Relaxed structures from a DFT study of an As vacancy near the interface of Al2O3 on cation-terminated In0.5Ga0.5As(001)

They can include metastable forms and reference structures, such as a clean host or a free molecule. Learned potentials proposed many of the starting structures, and made any amorphous part.

A periodic cell (Al58As47Ga28H2In28O98, charge +3), relaxed in r2SCAN:
261
Lattice="11.849 0 0 0 11.7451 0 0.4268 0.5867 31.418" pbc="T T T"
O 7.787 10.685 0.179
In 5.712 11.207 0.232
In 11.397 6.721 0.267
Ga 3.045 3.239 0.372
Ga 2.886 9.176 0.949
Ga 8.943 9.344 0.86
As 10.306 4.685 1.582
As 4.544 4.821 1.562
As 7.584 7.48 1.729
As 1.746 1.71 1.828
As 1.547 7.432 1.839
As 10.601 10.794 1.847
As 4.39 10.544 2.248
In 0.087 3.214 3.104
Ga 3.096 6.073 3.246
Ga 8.928 6.07 3.214
In 0.085 9.074 3.333
In 5.681 3.493 3.449
In 6.076 8.837 3.378
Ga 2.909 0.388 3.481
Ga 9.396 11.717 3.664
As 1.705 4.601 4.663
As 7.646 4.586 4.713
As 10.328 7.517 4.693
As 4.435 1.718 4.837
As 10.387 1.847 4.768
As 4.355 7.537 4.791
As 7.645 10.445 4.754
As 1.686 10.497 4.828
In 0.134 6.101 6.174
In 6.027 6.08 6.235
Ga 9.007 8.972 6.239
In 6.081 0.215 6.264
In 0.099 0.274 6.271
Ga 3.028 3.203 6.257
Ga 8.979 3.176 6.297
Ga 3.055 9.056 6.289
As 1.698 1.734 7.709
As 7.633 1.707 7.715
As 4.416 4.638 7.685
As 10.374 4.66 7.664
As 1.682 7.577 7.679
As 7.611 7.567 7.683
As 4.444 10.516 7.689
As 10.339 10.498 7.654
Ga 3.062 6.122 9.142
Ga 9.008 6.116 9.141
Ga 3.075 0.249 9.159
Ga 9.004 0.217 9.165
In 6.019 3.188 9.183
In 11.934 3.189 9.192
In 6.018 9.043 9.186
In 11.932 9.05 9.161
As 4.426 1.714 10.61
As 10.358 1.684 10.618
As 1.687 4.695 10.594
As 7.639 4.678 10.591
As 4.431 7.543 10.609
As 10.357 7.56 10.61
As 1.679 10.538 10.579
As 7.634 10.512 10.606
Ga 3.05 3.221 12.031
Ga 9.007 3.211 12.049
Ga 3.021 9.027 12.004
In 11.961 0.235 12.127
In 6.077 0.284 12.078
In 6.068 6.129 12.125
In 11.963 6.131 12.135
Ga 8.981 9.019 12.067
As 4.415 10.489 13.369
As 1.675 1.82 13.497
As 7.648 1.807 13.513
As 4.431 4.642 13.506
As 10.331 10.466 13.515
As 10.377 4.625 13.561
As 1.684 7.646 13.57
As 7.67 7.583 13.599
Ga 3.1 12.017 14.746
Ga 9.017 0.286 14.9
Ga 3.076 6.124 14.944
In 6.003 9.136 14.923
In 5.987 3.191 15.035
In 11.952 3.213 15.13
Ga 9.04 6.059 15.077
In 11.824 8.987 15.097
As 1.638 10.704 16.189
As 4.513 1.466 16.33
As 7.479 10.775 16.301
As 4.515 7.558 16.388
As 10.396 1.569 16.492
As 7.671 4.545 16.525
As 1.787 4.722 16.482
As 10.391 7.434 16.688
Ga 2.924 9.065 17.404
Ga 8.776 9.123 17.489
Ga 3.092 2.925 17.607
In 6.453 6.454 17.781
In 0.475 0.488 17.997
Ga 8.916 2.829 17.985
O 1.537 8.026 18.133
In 6.109 0.409 18.275
In 0.516 6.209 18.292
O 7.39 8.184 18.375
O 1.644 2.142 18.562
O 7.884 1.51 18.894
O 4.364 3.364 18.912
H 9.694 3.713 18.993
O 2.824 10.052 19.068
O 8.767 10.183 19.106
O 3.393 6.059 19.486
O 4.353 0.731 19.572
Al 1.365 9.01 19.57
O 5.745 10.281 19.649
O 0.763 4.649 19.744
Al 7.237 9.326 19.737
Al 4.603 4.874 19.753
O 6.099 5.857 19.771
O 11.506 9.348 19.804
O 11.714 11.764 19.923
Al 1.188 2.98 20.045
Al 10.219 10.662 20.093
Al 4.057 10.818 20.118
Al 4.408 2.283 20.532
O 11.838 6.993 20.457
Al 8.07 1.504 20.708
O 11.511 2.517 20.806
O 6.318 2.233 20.856
O 2.3 8.362 20.931
Al 3.138 6.859 20.966
O 9.632 0.519 21.073
O 2.641 2.967 21.057
Al 0.517 5.545 21.223
O 7.229 8.248 21.18
O 4.798 4.063 21.345
Al 6.241 6.747 21.331
Al 11.036 8.369 21.315
O 9.628 9.595 21.415
O 8.615 3.128 21.463
Al 11.481 0.845 21.569
O 3.223 10.662 21.782
Al 10.342 3.312 21.912
Al 6.756 3.73 21.851
O 7.4 11.96 21.881
O 2.178 5.705 21.982
O 4.594 6.965 21.964
O 4.348 1.253 22.133
O 11.015 4.938 22.201
O 6.982 5.473 22.326
O 1.288 0.963 22.354
Al 3.129 4.109 22.4
O 9.919 7.419 22.445
Al 6.034 1.14 22.533
Al 8.523 8.588 22.474
O 0.369 9.075 22.501
Al 2.189 9.291 22.451
Al 9.037 11.505 22.758
Al 2.92 12.164 22.767
O 10.916 11.483 23.003
O 11.051 2.404 23.264
O 6.565 2.748 23.307
Al 10.321 6.046 23.437
O 1.653 3.779 23.567
O 2.929 8.145 23.615
Al 1.061 2.104 23.74
O 4.192 4.783 23.683
Al 3.847 6.598 23.737
O 8.58 9.996 23.659
O 7.636 7.706 23.822
Al 11.832 10.245 23.792
O 8.9 1.184 23.911
Al 7.347 5.995 24.004
O 1.801 10.348 24.072
O 9.008 5.192 24.224
O 6.214 0.514 24.311
O 2.846 1.314 24.322
O 11.766 6.394 24.428
Al 7.397 1.82 24.516
Al 1.206 5.141 24.653
O 5.279 6.822 24.743
Al 10.36 1.723 24.87
Al 2.411 8.992 25.081
Al 8.21 8.962 25.073
O 12.143 1.492 25.205
Al 5.076 4.722 25.224
O 6.837 4.83 25.238
O 2.635 6.01 25.196
O 11.034 9.574 25.218
O 6.383 9.562 25.368
O 9.48 7.601 25.576
Al 8.582 4.173 25.7
Al 11.406 7.781 25.691
Al 6.152 11.261 25.747
Al 3.755 1.482 25.817
O 10.284 3.397 25.837
Al 5.405 8.19 25.859
O 7.875 2.543 25.996
O 4.594 3.094 25.986
O 9.811 0.534 26.247
O 1.249 8.343 26.222
O 3.737 8.777 26.225
O 1.092 4.349 26.258
O 4.653 11.823 26.486
O 8.607 9.743 26.682
Al 10.31 10.535 26.656
Al 0.782 1.047 26.785
Al 2.629 5.239 26.895
O 4.513 5.399 26.909
O 12.141 11.179 27.044
O 2.459 1.431 27.094
Al 11.521 3.688 27.09
O 11.123 6.55 27.061
Al 9.356 6.691 27.069
O 6.53 7.543 27.12
O 7.031 12.043 27.14
Al 8.513 1.329 27.308
O 8.673 5.096 27.252
Al 2.616 8.139 27.589
Al 4.79 3.671 27.748
O 11.647 2.085 27.856
O 1.925 6.508 27.962
Al 7.623 8.928 28.014
Al 5.563 6.374 28.135
O 3.007 3.959 28.239
O 10.835 9.479 28.205
Al 5.521 11.984 28.233
O 4.884 2.044 28.419
Al 12.119 6.25 28.441
O 8.679 2.696 28.486
O 6.184 4.636 28.523
O 8.836 7.534 28.473
O 4.15 7.609 28.471
O 6.029 9.802 28.465
Al 0.4 10.408 28.586
Al 3.197 1.572 28.708
Al 7.932 4.233 28.655
O 12.025 4.494 28.732
O 1.964 9.5 28.746
O 9.357 12.105 28.788
O 3.852 11.702 29.118
Al 10.724 1.379 29.219
Al 9.972 8.535 29.441
Al 1.718 3.843 29.496
Al 5.215 8.599 29.45
O 8.437 9.604 29.522
O 11.386 7.183 29.689
O 11.894 11.768 29.716
O 6.602 12.093 29.737
O 6.198 7.147 29.765
Al 3.036 10.387 29.835
Al 8.206 11.289 29.788
O 1.979 2.107 29.855
O 8.404 4.78 30.358
O 10.74 2.424 30.665
O 4.267 9.406 30.698
O 2.102 4.701 30.947
H 4.516 2.967 30.982
Ga 9.921 3.962 31.076
O 10.434 8.888 31.169
O 2.213 10.854 31.311
In 0.978 0.871 31.408
In 7.069 6.261 31.385

A periodic cell (Al58As47Ga28H2In28O98, charge +2, net moment 1 μB), relaxed in r2SCAN:
261
Lattice="11.849 0 0 0 11.7451 0 0.4268 0.5867 31.418" pbc="T T T"
In 0.58 0.267 0.025
In 6.583 5.712 -0.003
In 11.454 6.765 0.278
O 7.969 10.826 0.257
Ga 3.063 3.284 0.357
In 6.258 0.449 0.57
Ga 2.969 9.207 0.941
Ga 9.003 9.392 0.894
As 4.619 4.72 1.605
As 10.364 4.701 1.571
As 7.632 7.491 1.724
As 1.853 1.656 1.833
As 1.649 7.416 1.827
As 10.698 10.761 1.911
As 4.556 10.65 1.969
In 6.05 2.75 2.678
In 0.146 3.16 3.032
Ga 3.196 6.003 3.212
Ga 8.904 5.98 3.199
In 6.03 8.921 3.229
In 0.159 8.993 3.339
Ga 3.089 0.226 3.417
Ga 9.426 11.688 3.671
As 7.55 4.338 4.46
As 1.748 4.561 4.612
As 4.552 1.728 4.666
As 10.451 1.821 4.745
As 4.426 7.527 4.723
As 10.338 7.454 4.658
As 7.663 10.391 4.725
As 1.752 10.445 4.805
In 6.072 5.923 6.01
Ga 3.131 3.143 6.118
In 0.163 6.045 6.111
In 0.155 0.223 6.208
In 6.076 0.208 6.156
Ga 8.959 3.172 6.154
Ga 9.021 8.912 6.186
Ga 3.108 8.997 6.24
As 1.77 1.698 7.626
As 7.665 1.665 7.634
As 4.458 4.603 7.601
As 10.375 4.61 7.593
As 7.606 7.443 7.568
As 1.714 7.522 7.635
As 4.487 10.484 7.644
As 10.365 10.46 7.602
Ga 3.107 0.208 9.103
Ga 9.023 0.184 9.097
In 6.052 3.143 9.092
In 11.968 3.137 9.087
Ga 3.098 6.066 9.08
Ga 9.021 6.069 9.073
In 6.059 8.962 9.081
In 11.957 9.006 9.093
As 1.699 4.645 10.539
As 7.651 4.634 10.546
As 1.694 10.5 10.534
As 7.647 10.455 10.539
As 4.449 1.693 10.561
As 10.382 1.661 10.561
As 4.45 7.514 10.559
As 10.368 7.527 10.558
In 6.093 0.238 12.015
Ga 3.066 3.186 11.998
Ga 9.025 3.178 12.01
Ga 3.037 8.993 11.968
Ga 8.996 8.987 12.027
In 6.081 6.093 12.076
In 11.975 6.092 12.081
In 11.974 11.951 12.076
As 4.419 10.472 13.341
As 1.679 1.791 13.473
As 7.653 1.769 13.473
As 4.434 4.624 13.482
As 10.38 4.608 13.536
As 1.689 7.611 13.538
As 10.338 10.447 13.482
As 7.676 7.552 13.566
Ga 3.104 11.992 14.748
Ga 3.077 6.098 14.943
In 6.007 9.11 14.897
Ga 9.015 12.003 14.889
In 6.002 3.167 15.009
In 11.953 3.19 15.111
Ga 9.043 6.043 15.073
In 11.831 8.966 15.07
As 1.625 10.692 16.189
As 4.509 1.468 16.328
As 7.46 10.76 16.288
As 4.511 7.55 16.382
As 10.381 1.56 16.484
As 7.663 4.532 16.523
As 1.775 4.702 16.483
As 10.391 7.432 16.679
Ga 2.917 9.056 17.412
Ga 8.764 9.118 17.5
Ga 3.083 2.913 17.64
In 6.441 6.441 17.802
In 0.457 0.483 18.011
Ga 8.897 2.809 17.998
O 1.527 8.023 18.139
In 6.092 0.404 18.301
In 0.521 6.199 18.32
O 7.387 8.172 18.391
O 1.627 2.136 18.586
O 7.855 1.508 18.919
O 4.349 3.362 18.937
H 9.683 3.69 19.002
O 2.82 10.049 19.071
O 8.75 10.191 19.102
O 3.363 6.052 19.504
O 4.341 0.734 19.592
Al 1.353 9.012 19.575
O 5.738 10.285 19.654
O 0.735 4.64 19.766
Al 4.577 4.871 19.785
O 6.075 5.855 19.791
Al 7.231 9.321 19.755
O 11.499 9.359 19.813
O 11.681 11.781 19.934
Al 1.166 2.973 20.076
Al 10.196 10.669 20.111
Al 4.043 10.819 20.136
O 11.808 6.985 20.457
Al 4.393 2.28 20.575
Al 8.034 1.513 20.743
O 11.483 2.524 20.834
O 6.292 2.248 20.889
O 2.276 8.357 20.934
Al 3.105 6.849 20.991
O 9.597 0.521 21.09
O 2.622 2.962 21.081
Al 0.474 5.541 21.247
O 7.204 8.248 21.196
Al 11.013 8.367 21.324
O 4.764 4.066 21.377
Al 6.215 6.748 21.357
O 9.599 9.574 21.399
O 8.588 3.134 21.495
Al 11.455 0.854 21.598
O 3.196 10.66 21.782
Al 6.732 3.737 21.901
O 7.37 11.973 21.918
Al 10.315 3.315 21.952
O 2.138 5.696 21.991
O 4.564 6.955 21.976
O 4.325 1.233 22.168
O 10.972 4.946 22.231
O 1.263 0.97 22.377
Al 3.095 4.114 22.433
O 6.942 5.484 22.368
O 9.903 7.423 22.459
Al 8.508 8.594 22.498
O 0.345 9.076 22.51
Al 2.164 9.288 22.454
Al 6.005 1.133 22.603
Al 9.011 11.532 22.796
Al 2.885 12.145 22.808
O 10.892 11.478 22.998
O 11.029 2.403 23.293
O 6.534 2.747 23.351
Al 10.272 6.058 23.478
O 1.626 3.785 23.592
O 2.909 8.148 23.613
O 4.173 4.782 23.72
O 8.577 10.01 23.668
Al 1.042 2.105 23.78
Al 3.843 6.607 23.787
O 7.632 7.735 23.845
Al 11.808 10.25 23.804
O 8.883 1.206 23.939
Al 7.25 6.043 24.065
O 1.791 10.366 24.055
O 8.947 5.228 24.264
O 6.207 0.519 24.37
O 2.812 1.317 24.353
O 11.734 6.403 24.446
Al 7.381 1.828 24.567
Al 1.179 5.158 24.679
O 5.316 6.88 24.714
Al 10.328 1.756 24.928
Al 2.398 9.009 25.076
Al 8.191 8.996 25.104
O 12.112 1.506 25.243
O 2.614 6.033 25.203
O 11.014 9.601 25.235
Al 5.048 4.622 25.256
O 6.791 4.82 25.267
O 6.377 9.603 25.394
O 9.466 7.633 25.602
Al 8.549 4.198 25.738
Al 11.383 7.802 25.714
Al 6.113 11.287 25.839
Al 3.714 1.448 25.869
O 10.266 3.436 25.858
Al 5.404 8.224 25.872
O 7.865 2.558 26.034
O 4.569 3.048 26.031
O 1.233 8.363 26.208
O 3.724 8.796 26.206
O 9.773 0.56 26.288
O 1.075 4.364 26.276
O 4.598 11.807 26.523
O 8.588 9.779 26.711
Al 10.288 10.561 26.694
Al 0.739 1.068 26.836
Al 2.616 5.26 26.918
O 4.501 5.39 26.886
O 2.418 1.438 27.135
Al 11.501 3.712 27.126
O 11.105 6.57 27.081
Al 9.336 6.725 27.101
O 6.535 7.572 27.119
O 12.106 11.196 27.07
O 6.983 12.076 27.228
O 8.639 5.132 27.28
Al 8.48 1.337 27.386
Al 2.603 8.163 27.584
Al 4.756 3.663 27.801
O 11.594 2.104 27.891
O 1.905 6.54 27.962
Al 5.56 6.387 28.122
Al 7.623 8.972 28.068
O 10.807 9.498 28.227
O 2.988 4.003 28.259
O 4.16 7.623 28.416
Al 5.547 11.979 28.422
O 4.849 2.04 28.481
O 8.643 2.73 28.518
O 6.155 4.647 28.53
Al 12.105 6.273 28.464
O 8.828 7.579 28.5
O 6.025 9.851 28.506
Al 12.221 10.424 28.617
Al 3.176 1.524 28.749
Al 7.906 4.266 28.696
O 12.017 4.515 28.744
O 1.929 9.504 28.729
O 9.302 12.121 28.846
O 3.823 11.667 29.144
Al 10.686 1.383 29.276
Al 5.199 8.608 29.449
Al 1.702 3.845 29.518
Al 9.962 8.566 29.489
O 8.418 9.632 29.594
O 6.196 7.164 29.741
O 11.371 7.199 29.71
O 11.876 11.786 29.742
O 1.953 2.109 29.857
Al 3.001 10.35 29.853
Al 8.152 11.316 29.912
O 6.588 12.159 29.942
O 8.381 4.818 30.381
O 10.697 2.452 30.694
O 4.159 9.286 30.663
H 4.493 3.016 30.911
O 2.072 4.708 30.966
Ga 9.89 3.993 31.113
O 10.489 8.939 31.186
O 2.175 10.809 31.324

A periodic cell (Al58As47Ga28H2In28O98, charge +2, net moment 1 μB), relaxed in r2SCAN:
261
Lattice="11.849 0 0 0 11.7451 0 0.4268 0.5867 31.418" pbc="T T T"
In 0.575 0.224 0.065
O 7.979 10.72 0.148
In 6.411 0.574 0.274
In 11.357 6.663 0.333
Ga 3.053 3.252 0.402
Ga 9 9.348 0.86
Ga 3.105 9.326 0.966
As 10.154 4.716 1.596
As 4.545 4.877 1.571
As 1.67 7.546 1.788
As 7.622 7.511 1.765
As 1.746 1.757 1.869
As 10.663 10.782 1.891
As 4.692 10.905 1.906
In 0.078 3.414 3.005
Ga 3.133 6.185 3.232
Ga 9.101 6.168 3.231
In 6.07 9.078 3.193
In 0.216 9.102 3.336
Ga 3.106 0.375 3.354
In 5.783 3.563 3.398
Ga 9.48 11.797 3.673
As 1.763 4.668 4.645
As 10.474 1.949 4.746
As 7.718 4.688 4.709
As 10.398 7.65 4.749
As 4.456 7.686 4.712
As 7.702 10.511 4.731
As 4.498 1.798 4.797
As 1.806 10.584 4.789
In 0.193 6.161 6.144
In 6.134 0.292 6.206
In 0.186 0.351 6.192
Ga 3.094 3.278 6.212
In 6.079 6.192 6.153
Ga 3.129 9.12 6.243
Ga 9.065 9.083 6.244
Ga 9.016 3.238 6.257
As 4.475 4.741 7.643
As 10.417 4.725 7.647
As 10.413 10.61 7.644
As 1.76 1.8 7.684
As 7.678 1.766 7.703
As 1.745 7.641 7.658
As 7.661 7.637 7.667
As 4.502 10.592 7.671
Ga 3.12 0.308 9.135
In 6.054 3.262 9.13
Ga 3.107 6.181 9.12
Ga 9.046 6.175 9.12
In 0.127 9.109 9.115
Ga 9.053 0.291 9.151
In 0.128 3.244 9.15
In 6.061 9.102 9.154
As 4.465 1.787 10.589
As 10.399 1.758 10.614
As 1.725 4.742 10.579
As 7.672 4.728 10.578
As 4.469 7.608 10.6
As 10.398 7.627 10.593
As 1.715 10.587 10.565
As 7.676 10.564 10.592
In 6.101 0.333 12.049
Ga 3.077 3.266 12.029
Ga 9.032 3.264 12.048
Ga 3.043 9.071 11.999
In 11.985 0.279 12.107
In 6.092 6.173 12.106
In 11.986 6.173 12.113
Ga 9.01 9.069 12.062
As 4.437 10.54 13.358
As 7.667 1.844 13.505
As 1.695 1.857 13.496
As 4.453 4.69 13.507
As 10.356 10.514 13.515
As 10.396 4.679 13.563
As 7.696 7.617 13.593
As 1.704 7.677 13.568
Ga 3.111 0.299 14.76
Ga 9.02 0.319 14.911
In 6.008 9.161 14.911
In 6.005 3.223 15.035
Ga 3.084 6.15 14.962
In 11.954 3.24 15.129
Ga 9.053 6.098 15.098
In 11.83 9.009 15.094
As 1.638 10.726 16.194
As 4.523 1.501 16.334
As 7.473 10.795 16.3
As 4.521 7.591 16.394
As 10.389 1.607 16.504
As 7.68 4.567 16.539
As 1.79 4.734 16.493
As 10.404 7.466 16.702
Ga 2.916 9.082 17.417
Ga 8.763 9.136 17.504
Ga 3.077 2.924 17.637
In 6.436 6.457 17.804
In 0.448 0.486 18.01
Ga 8.898 2.838 18.023
O 1.53 8.038 18.137
In 6.095 0.411 18.301
In 0.54 6.204 18.336
O 7.388 8.183 18.388
O 1.622 2.138 18.573
O 7.862 1.515 18.922
O 4.35 3.354 18.933
H 9.667 3.72 19.038
O 2.811 10.06 19.081
O 8.741 10.197 19.111
O 3.339 6.029 19.499
O 4.34 0.725 19.586
Al 1.352 9.02 19.578
O 5.732 10.277 19.659
O 0.72 4.619 19.766
Al 4.569 4.863 19.783
O 6.059 5.853 19.783
Al 7.224 9.318 19.76
O 11.491 9.339 19.812
O 11.676 11.762 19.931
Al 1.153 2.954 20.07
Al 10.193 10.65 20.111
Al 4.044 10.813 20.14
O 11.805 6.962 20.454
Al 4.389 2.27 20.564
Al 8.036 1.489 20.743
O 11.476 2.5 20.837
O 6.291 2.221 20.893
O 2.271 8.345 20.931
Al 3.086 6.829 20.986
O 9.597 0.499 21.098
O 2.614 2.932 21.065
Al 0.457 5.514 21.248
O 7.19 8.228 21.192
Al 11.008 8.342 21.316
O 4.756 4.041 21.368
Al 6.203 6.726 21.355
O 9.592 9.552 21.397
O 8.581 3.106 21.503
Al 11.442 0.827 21.6
O 3.196 10.64 21.79
Al 6.731 3.704 21.908
O 7.365 11.938 21.902
Al 10.306 3.286 21.956
O 2.124 5.671 21.991
O 4.548 6.916 21.966
O 4.319 1.222 22.156
O 10.957 4.918 22.232
O 1.252 0.933 22.367
Al 3.079 4.077 22.415
O 6.927 5.451 22.359
O 9.893 7.392 22.441
Al 8.499 8.559 22.483
O 0.339 9.047 22.501
Al 2.16 9.265 22.461
Al 6.003 1.107 22.582
Al 8.998 11.492 22.793
Al 2.884 12.134 22.785
O 10.879 11.443 23.01
O 11.009 2.361 23.294
O 6.533 2.71 23.359
Al 10.242 6.032 23.475
O 1.603 3.737 23.554
O 2.912 8.115 23.605
O 4.15 4.727 23.71
O 8.558 9.968 23.661
Al 1.025 2.061 23.772
Al 3.819 6.554 23.772
O 7.636 7.678 23.827
Al 11.795 10.204 23.806
O 8.854 1.163 23.945
Al 7.21 5.999 24.063
O 1.77 10.309 24.074
O 8.928 5.168 24.249
O 6.178 0.468 24.338
O 2.796 1.274 24.34
O 11.713 6.362 24.43
Al 7.351 1.772 24.588
Al 1.151 5.11 24.636
O 5.321 6.815 24.67
Al 10.312 1.684 24.922
Al 2.384 8.943 25.08
Al 8.186 8.927 25.083
O 12.096 1.432 25.225
Al 5.03 4.555 25.237
O 2.569 6 25.157
O 10.988 9.53 25.219
O 6.775 4.75 25.254
O 6.359 9.521 25.352
O 9.461 7.547 25.586
Al 8.539 4.133 25.706
Al 11.377 7.738 25.715
Al 5.391 8.147 25.844
Al 6.089 11.201 25.777
Al 3.699 1.379 25.853
O 10.248 3.355 25.881
O 4.562 2.974 26.004
O 7.855 2.499 26.068
O 1.065 4.282 26.218
O 1.215 8.315 26.219
O 3.714 8.696 26.206
O 9.748 12.231 26.275
O 4.578 11.719 26.482
O 8.566 9.683 26.694
Al 10.259 10.48 26.677
Al 0.735 0.972 26.805
O 4.432 5.345 26.822
Al 2.574 5.196 26.873
O 2.403 1.362 27.116
Al 11.528 3.62 27.118
O 11.107 6.485 27.071
Al 9.347 6.628 27.078
O 6.5 7.469 27.092
O 12.09 11.107 27.051
O 6.958 11.992 27.147
O 8.616 5.042 27.256
Al 8.429 1.249 27.382
Al 2.592 8.08 27.591
Al 4.691 3.586 27.765
O 11.586 1.995 27.872
O 1.885 6.463 27.936
Al 7.596 8.838 28.034
Al 5.472 6.342 28.109
O 2.953 3.927 28.218
O 10.79 9.403 28.188
Al 5.502 11.866 28.335
O 6.003 9.737 28.436
O 4.814 1.963 28.453
O 6.026 4.621 28.473
Al 12.092 6.189 28.475
O 8.821 7.452 28.482
O 4.125 7.559 28.457
Al 7.75 4.324 28.638
Al 12.234 10.283 28.572
Al 3.145 1.444 28.741
O 8.306 2.659 28.667
O 12.045 4.427 28.7
O 1.935 9.402 28.747
O 9.284 12.063 28.788
O 3.788 11.576 29.079
Al 10.786 1.15 29.251
Al 1.704 3.794 29.514
Al 5.199 8.55 29.464
Al 9.966 8.46 29.466
O 8.411 9.502 29.529
O 6.192 7.101 29.736
O 11.391 7.154 29.707
O 11.955 11.622 29.729
Al 8.135 11.169 29.826
O 6.568 11.981 29.8
O 1.933 2.048 29.862
Al 2.988 10.289 29.865
O 8.155 4.675 30.352
O 10.461 2.21 30.597
Ga 8.734 2.812 30.609
O 4.196 9.28 30.681
O 2.124 4.686 30.926
H 4.544 2.999 31.007
O 10.48 8.895 31.158
O 2.252 10.848 31.348
In 7.099 6.244 31.399
